Relaxed structures: Pnma MoO3(100) on P31c Si3N4(10-10)

6 cells of MoO3(100) on 2 of Si3N4(10-10), with [001] along [1-210]; the film is strained by +1.5% and −0.8% in the plane and −0.7% along its normal. The learned potential PET-MAD placed the film on the substrate, for up to three pairs of terminations. DFT then relaxed up to 6 Å on each side of the interface, with the rest of the substrate held and the rest of the film rigid, and the same atoms of each slab alone.

The strained slab of Pnma MoO3(100) alone (36 Mo and 108 O atoms), relaxed in r2SCAN+rVV10:
144
Lattice="0 7.7442 0 -11.2272 0 0 0 0 33.6" pbc="T T F"
O -7.617 1.42 7.011
O -3.874 1.42 7.011
O -0.132 1.419 7.011
O -7.618 5.29 7.011
O -3.875 5.292 7.011
O -0.133 5.291 7.011
Mo -7.617 1.573 8.669
Mo -3.874 1.573 8.668
Mo -0.132 1.573 8.669
Mo -7.618 5.446 8.669
Mo -3.875 5.445 8.669
Mo -0.133 5.445 8.669
O -7.616 3.311 8.895
O -3.873 3.311 8.894
O -0.133 3.311 8.897
O -7.617 7.183 8.897
O -3.875 7.183 8.896
O -0.13 7.183 8.893
O -9.487 1.304 9.175
O -5.745 1.306 9.176
O -2.003 1.306 9.176
O -9.488 5.179 9.176
O -5.745 5.179 9.176
O -2.003 5.177 9.176
O -7.616 1.293 11.02
O -3.874 1.291 11.019
O -0.131 1.293 11.02
O -7.616 5.164 11.02
O -3.874 5.167 11.02
O -0.131 5.165 11.02
O -9.487 3.163 11.295
O -5.747 3.163 11.295
O -2.001 3.162 11.294
O -9.488 7.035 11.294
O -5.744 7.034 11.293
O -2.004 7.034 11.294
Mo -9.486 1.023 11.522
Mo -5.744 1.023 11.522
Mo -2.001 1.023 11.522
Mo -9.486 4.896 11.522
Mo -5.744 4.896 11.522
Mo -2.002 4.896 11.522
O -9.486 1.18 13.184
O -5.744 1.18 13.184
O -2.002 1.18 13.184
O -9.486 5.052 13.184
O -5.744 5.052 13.184
O -2.002 5.052 13.184
O -7.616 3.117 13.773
O -3.874 3.117 13.773
O -0.131 3.117 13.773
O -7.616 6.989 13.773
O -3.874 6.989 13.773
O -0.131 6.989 13.773
Mo -7.616 2.962 15.439
Mo -3.874 2.962 15.439
Mo -0.131 2.962 15.439
Mo -7.616 6.834 15.439
Mo -3.874 6.834 15.439
Mo -0.131 6.834 15.439
O -7.615 1.225 15.667
O -3.873 1.225 15.667
O -0.13 1.225 15.667
O -7.615 5.097 15.667
O -3.873 5.097 15.667
O -0.13 5.097 15.667
O -9.487 3.233 15.944
O -5.744 3.233 15.944
O -2.002 3.233 15.944
O -9.487 7.105 15.944
O -5.744 7.105 15.944
O -2.002 7.105 15.944
O -7.618 3.247 17.777
O -3.875 3.247 17.777
O -0.133 3.247 17.777
O -7.618 7.119 17.777
O -3.875 7.119 17.777
O -0.133 7.119 17.777
O -9.489 1.384 18.054
O -5.747 1.384 18.054
O -2.004 1.384 18.054
O -9.489 5.256 18.054
O -5.747 5.256 18.054
O -2.004 5.256 18.054
Mo -9.489 3.518 18.283
Mo -5.747 3.518 18.283
Mo -2.004 3.518 18.283
Mo -9.489 7.39 18.283
Mo -5.747 7.39 18.283
Mo -2.004 7.39 18.283
O -9.488 3.364 19.949
O -5.746 3.364 19.949
O -2.003 3.364 19.949
O -9.488 7.236 19.949
O -5.746 7.236 19.949
O -2.003 7.236 19.949
O -7.618 1.429 20.535
O -3.875 1.429 20.535
O -0.133 1.429 20.535
O -7.618 5.301 20.535
O -3.875 5.301 20.535
O -0.133 5.301 20.535
Mo -7.617 1.577 22.201
Mo -3.875 1.577 22.201
Mo -0.133 1.577 22.201
Mo -7.617 5.449 22.201
Mo -3.875 5.449 22.201
Mo -0.133 5.449 22.201
O -7.626 3.311 22.435
O -3.884 3.311 22.435
O -0.141 3.311 22.435
O -7.626 7.183 22.435
O -3.884 7.183 22.435
O -0.141 7.183 22.435
O -9.496 1.315 22.702
O -5.753 1.315 22.702
O -2.011 1.315 22.702
O -9.496 5.187 22.702
O -5.753 5.187 22.702
O -2.011 5.187 22.702
O -7.624 1.319 24.553
O -3.882 1.319 24.553
O -0.14 1.319 24.553
O -7.624 5.191 24.553
O -3.882 5.191 24.553
O -0.14 5.191 24.553
O -9.496 3.187 24.841
O -5.754 3.187 24.841
O -2.011 3.187 24.841
O -9.496 7.059 24.841
O -5.754 7.059 24.841
O -2.011 7.059 24.841
Mo -9.492 1.052 25.067
Mo -5.75 1.052 25.067
Mo -2.008 1.052 25.067
Mo -9.492 4.924 25.067
Mo -5.75 4.924 25.067
Mo -2.008 4.924 25.067
O -9.493 1.21 26.725
O -5.751 1.21 26.725
O -2.009 1.21 26.725
O -9.493 5.082 26.725
O -5.751 5.082 26.725
O -2.009 5.082 26.725

The interface (36 Mo, 96 N, 108 O and 72 Si atoms), relaxed in r2SCAN+rVV10:
312
Lattice="0 7.7442 0 -11.2272 0 0 0 0 56" pbc="T T F"
N -10.384 6.242 6.86
N -4.771 6.242 6.86
N -9.709 1.291 7.043
N -4.096 1.291 7.043
N -8.443 3.973 7.441
N -2.829 3.973 7.441
Si -10.549 0.008 7.551
Si -4.936 0.008 7.551
Si -9.388 5.329 7.743
Si -3.775 5.329 7.743
Si -9.474 2.566 8.052
Si -3.86 2.566 8.052
Si -7.068 3.574 8.71
Si -1.454 3.574 8.71
N -11.09 2.799 8.947
N -5.476 2.799 8.947
N -5.782 0 9.093
N -0.168 0 9.093
N -8.212 2.407 9.25
N -2.599 2.407 9.25
N -9.683 5.553 9.416
N -4.07 5.553 9.416
N -6.954 5.07 9.615
N -1.34 5.07 9.615
Si -5.631 6.179 9.87
Si -0.017 6.179 9.87
Si -5.647 1.431 10.138
Si -0.034 1.431 10.138
Si -8.431 5.232 10.533
Si -2.817 5.232 10.533
Si -8.442 2.238 10.9
Si -2.828 2.238 10.9
N -9.784 1.181 11.112
N -4.171 1.181 11.112
N -6.88 1.651 11.399
N -1.266 1.651 11.399
N -8.733 3.848 11.504
N -3.12 3.848 11.504
N -11.046 6.541 11.558
N -5.433 6.541 11.558
N -8.233 6.516 11.652
N -2.62 6.516 11.652
Si -9.64 7.454 12.014
Si -4.027 7.454 12.014
Si -6.78 6.429 12.6
Si -1.166 6.429 12.6
Si -6.78 1.629 13.143
Si -1.166 1.629 13.143
Si -8.422 4.094 13.171
Si -2.808 4.094 13.171
N -6.89 4.9 13.416
N -1.277 4.9 13.416
N -9.584 0 13.721
N -6.777 0 13.721
N -3.97 0 13.721
N -1.163 0 13.721
N -11.009 2.452 13.742
N -8.203 2.452 13.7
N -5.396 2.452 13.742
N -2.589 2.452 13.7
N -9.697 4.9 14.026
N -4.083 4.9 14.026
Si -9.587 1.629 14.299
Si -3.973 1.629 14.299
Si -5.615 4.094 14.271
Si -0.001 4.094 14.271
Si -9.587 6.429 14.842
Si -3.973 6.429 14.842
Si -6.78 7.431 15.421
Si -1.166 7.431 15.421
N -11.009 6.5 15.834
N -5.396 6.5 15.834
N -8.203 6.536 15.855
N -2.589 6.536 15.855
N -9.697 1.687 16.032
N -4.083 1.687 16.032
N -5.929 3.872 15.957
N -0.316 3.872 15.957
N -6.89 1.158 16.337
N -1.277 1.158 16.337
Si -5.615 2.301 16.608
Si -0.001 2.301 16.608
Si -5.615 5.221 16.991
Si -0.001 5.221 16.991
Si -8.422 1.349 17.157
Si -2.808 1.349 17.157
Si -8.422 6.173 17.541
Si -2.808 6.173 17.541
N -9.697 5.03 17.812
N -4.083 5.03 17.812
N -6.89 5.559 18.117
N -1.277 5.559 18.117
N -8.736 0 18.192
N -3.123 0 18.192
N -8.203 2.628 18.315
N -2.589 2.628 18.315
N -11.009 2.664 18.294
N -5.396 2.664 18.294
Si -9.587 3.558 18.728
Si -3.973 3.558 18.728
Si -6.78 2.557 19.306
Si -1.166 2.557 19.306
Si -6.78 5.501 19.849
Si -1.166 5.501 19.849
Si -8.422 0.222 19.878
Si -2.808 0.222 19.878
N -6.89 1.028 20.122
N -1.277 1.028 20.122
N -9.584 3.872 20.428
N -6.777 3.872 20.428
N -3.97 3.872 20.428
N -1.163 3.872 20.428
N -11.009 6.324 20.449
N -8.203 6.324 20.407
N -5.396 6.324 20.449
N -2.589 6.324 20.407
N -9.697 1.028 20.733
N -4.083 1.028 20.733
Si -5.615 0.222 20.977
Si -0.001 0.222 20.977
Si -9.587 5.501 21.006
Si -3.973 5.501 21.006
Si -9.62 2.566 21.545
Si -4.008 2.566 21.542
Si -6.86 3.582 22.137
Si -1.245 3.58 22.135
N -11.065 2.643 22.502
N -5.453 2.642 22.5
N -8.272 2.679 22.6
N -2.655 2.672 22.587
N -5.925 7.716 22.647
N -4.086 5.52 22.749
N -0.302 7.718 22.651
N -9.696 5.514 22.756
N -6.994 5.053 23.041
N -1.378 5.054 23.041
Si -5.649 6.106 23.254
Si -0.03 6.105 23.255
Si -5.646 1.355 23.619
Si -0.026 1.359 23.625
Si -8.466 5.303 24.021
Si -2.859 5.305 24.005
Si -8.453 2.316 24.288
Si -2.848 2.308 24.271
N -4.17 1.204 24.547
N -9.78 1.215 24.562
N -6.901 1.671 24.737
N -1.29 1.678 24.733
N -11.03 6.262 24.91
N -5.42 6.258 24.908
N -8.569 3.876 25.092
N -2.998 3.873 25.052
N -8.305 6.674 25.206
N -2.692 6.671 25.197
Si -9.898 7.449 25.457
Si -4.284 7.444 25.45
Si -1.081 6.436 26.091
Si -6.688 6.455 26.1
Si -6.549 1.476 26.399
Si -1.003 1.45 26.406
Si -7.722 3.916 26.638
Si -2.167 3.883 26.589
N -5.637 0.104 26.683
N -0.044 0.101 26.692
N -1.363 5.18 27.117
N -6.96 5.237 27.173
N -7.465 2.424 27.325
N -2.022 2.367 27.264
O -4.735 3.808 29.313
O -8.584 7.626 29.324
O -0.891 3.722 29.443
O -8.793 3.88 29.362
O -4.701 7.629 29.379
O -1.209 7.709 29.374
Mo -8.575 0.076 30.983
Mo -4.82 0.075 31.028
Mo -1.099 0.078 31.033
Mo -4.824 3.942 30.974
Mo -8.59 3.969 31.017
Mo -1.073 3.95 31.076
O -8.581 1.818 31.174
O -4.83 1.819 31.215
O -4.835 5.673 31.233
O -1.093 5.699 31.236
O -1.083 1.805 31.305
O -8.559 5.698 31.277
O -6.707 3.677 31.441
O -2.957 3.68 31.517
O -10.441 7.551 31.497
O -6.702 7.564 31.49
O -10.43 3.693 31.615
O -2.964 7.554 31.578
O -8.557 3.657 33.363
O -4.835 3.671 33.351
O -1.09 3.666 33.379
O -4.838 7.533 33.361
O -1.083 7.528 33.377
O -8.57 7.556 33.353
O -10.441 1.657 33.644
O -6.693 1.666 33.633
O -2.968 1.662 33.647
O -6.709 5.538 33.631
O -2.966 5.53 33.645
O -10.428 5.535 33.65
Mo -10.434 3.389 33.868
Mo -6.694 3.4 33.868
Mo -2.968 3.395 33.868
Mo -10.438 7.267 33.869
Mo -6.707 7.272 33.867
Mo -2.959 7.263 33.868
O -10.443 3.554 35.53
O -6.7 3.554 35.53
O -2.958 3.554 35.53
O -10.443 7.426 35.53
O -6.7 7.426 35.53
O -2.958 7.426 35.53
O -8.572 1.618 36.119
O -4.83 1.618 36.119
O -1.087 1.618 36.119
O -8.572 5.49 36.119
O -4.83 5.49 36.119
O -1.087 5.49 36.119
Mo -8.572 1.464 37.785
Mo -4.83 1.464 37.785
Mo -1.087 1.464 37.785
Mo -8.572 5.336 37.785
Mo -4.83 5.336 37.785
Mo -1.087 5.336 37.785
O -8.571 3.598 38.013
O -4.829 3.598 38.013
O -1.086 3.598 38.013
O -8.571 7.47 38.013
O -4.829 7.47 38.013
O -1.086 7.47 38.013
O -10.443 1.735 38.29
O -6.7 1.735 38.29
O -2.958 1.735 38.29
O -10.443 5.607 38.29
O -6.7 5.607 38.29
O -2.958 5.607 38.29
O -8.574 1.749 40.124
O -4.831 1.749 40.124
O -1.089 1.749 40.124
O -8.574 5.621 40.124
O -4.831 5.621 40.124
O -1.089 5.621 40.124
O -10.445 3.757 40.4
O -6.703 3.757 40.4
O -2.96 3.757 40.4
O -10.445 7.629 40.4
O -6.703 7.629 40.4
O -2.96 7.629 40.4
Mo -10.445 2.02 40.629
Mo -6.703 2.02 40.629
Mo -2.96 2.02 40.629
Mo -10.445 5.892 40.629
Mo -6.703 5.892 40.629
Mo -2.96 5.892 40.629
O -10.444 1.866 42.295
O -6.702 1.866 42.295
O -2.959 1.866 42.295
O -10.444 5.738 42.295
O -6.702 5.738 42.295
O -2.959 5.738 42.295
O -8.574 3.802 42.881
O -4.831 3.802 42.881
O -1.089 3.802 42.881
O -8.574 7.675 42.881
O -4.831 7.675 42.881
O -1.089 7.675 42.881
Mo -8.573 0.079 44.547
Mo -4.831 0.079 44.547
Mo -1.089 0.079 44.547
Mo -8.573 3.951 44.547
Mo -4.831 3.951 44.547
Mo -1.089 3.951 44.547
O -8.582 1.812 44.781
O -4.84 1.812 44.781
O -1.098 1.812 44.781
O -8.582 5.685 44.781
O -4.84 5.685 44.781
O -1.098 5.685 44.781
O -10.452 3.689 45.048
O -6.71 3.689 45.048
O -2.967 3.689 45.048
O -10.452 7.561 45.048
O -6.71 7.561 45.048
O -2.967 7.561 45.048
O -8.581 3.693 46.899
O -4.838 3.693 46.899
O -1.096 3.693 46.899
O -8.581 7.565 46.899
O -4.838 7.565 46.899
O -1.096 7.565 46.899
O -10.452 1.688 47.187
O -6.71 1.688 47.187
O -2.967 1.688 47.187
O -10.452 5.56 47.187
O -6.71 5.56 47.187
O -2.967 5.56 47.187
Mo -10.449 3.425 47.413
Mo -6.706 3.425 47.413
Mo -2.964 3.425 47.413
Mo -10.449 7.298 47.413
Mo -6.706 7.298 47.413
Mo -2.964 7.298 47.413
O -10.45 3.583 49.071
O -6.707 3.583 49.071
O -2.965 3.583 49.071
O -10.45 7.455 49.071
O -6.707 7.455 49.071
O -2.965 7.455 49.071
